Relaxed structures: In0.1875Ga0.8125As/Al0.0625Ga0.9375As0.75Sb0.25 on GaAs(001)

Each layer is strained to the substrate's lattice, and an alloy is one quasirandom cell.

A superlattice of the two layers (Al2As43Ga42In4Sb5), relaxed in r2SCAN:
96
Lattice="7.9917 0 0 0 7.9917 0 0 0 35.0412" pbc="T T T"
In 7.971 0.002 0.728
Ga 0.005 3.997 0.682
Ga 3.992 4.009 0.663
Ga 4.015 7.98 0.699
As 2.02 4.002 2.115
As 5.971 4.002 2.11
As 2.11 7.989 2.203
As 5.878 7.989 2.239
Ga 2.055 2.016 3.577
Ga 5.936 2.027 3.586
Ga 2.052 5.979 3.584
Ga 5.939 5.968 3.594
As 0.002 2.005 4.888
As 0.002 5.99 4.897
As 3.993 2.016 5.1
As 3.993 5.978 5.102
In -0.001 0.004 6.525
Ga 3.995 0.002 6.54
In 0.001 3.995 6.535
Ga 3.994 3.997 6.54
As 2.088 0.002 8.073
As 5.902 0.002 8.073
As 2.103 3.996 8.054
As 5.887 3.996 8.055
Ga 2.053 2.014 9.478
Ga 5.937 2.012 9.48
Ga 2.052 5.98 9.477
Ga 5.937 5.982 9.479
As 0.001 2.089 10.811
As 0.001 5.905 10.811
As 3.992 2 10.978
As 3.992 5.994 10.975
In 0.011 0.002 12.339
Ga 7.989 3.996 12.339
Ga 3.987 0 12.396
Ga 3.996 3.997 12.4
As 1.984 3.996 13.806
As 6.005 3.997 13.811
As 2.076 0.001 13.899
As 5.916 0.001 13.861
Ga 2.008 2.021 15.273
Ga 5.982 1.997 15.25
Ga 2.006 5.972 15.271
Ga 5.984 5.997 15.25
As 4.006 2.002 16.699
As 7.979 1.977 16.673
As 4.006 5.991 16.695
As 7.98 6.012 16.669
Ga 7.911 3.997 18.05
Ga 4.069 3.998 18.094
Al 0.007 7.988 18.134
Ga 3.988 7.99 18.142
As 5.999 7.986 19.547
Sb 1.982 4.001 19.606
As 6.004 3.999 19.556
As 1.99 7.989 19.6
Ga 6.005 1.991 20.967
Ga 5.994 5.999 20.986
Ga 1.988 1.912 21.117
Ga 1.994 6.083 21.134
As 4.05 1.981 22.435
As 7.938 1.979 22.483
As 4.046 6.007 22.481
As 7.936 6.012 22.488
Ga 4.094 0.023 23.886
Ga 7.884 0 23.926
Ga 4.076 3.969 23.866
Ga 7.899 3.995 23.901
Sb 2.011 0.02 25.429
As 5.972 0.02 25.41
Sb 2.011 3.97 25.43
As 5.97 3.973 25.406
Ga 5.929 6.005 26.794
Ga 5.986 1.981 26.886
Ga 2.109 5.991 27.01
Ga 1.993 1.994 27.096
As 4.052 1.973 28.413
As 7.925 1.965 28.426
As 4.082 6.021 28.406
Sb 7.947 6.01 28.421
Ga 4.111 3.996 29.778
Ga 4.035 0.005 29.905
Ga 7.87 3.897 29.894
Al 7.973 0.094 30
Sb 2.034 3.981 31.312
As 2.025 0.023 31.368
As 5.981 0.019 31.412
As 5.949 3.975 31.37
Ga 5.951 2.012 32.837
Ga 5.978 5.979 32.798
Ga 2.011 6.061 32.845
Ga 2.044 1.939 32.886
As 7.983 2.072 34.216
As 7.98 5.924 34.213
As 4.01 1.982 34.328
As 4.006 6.011 34.276
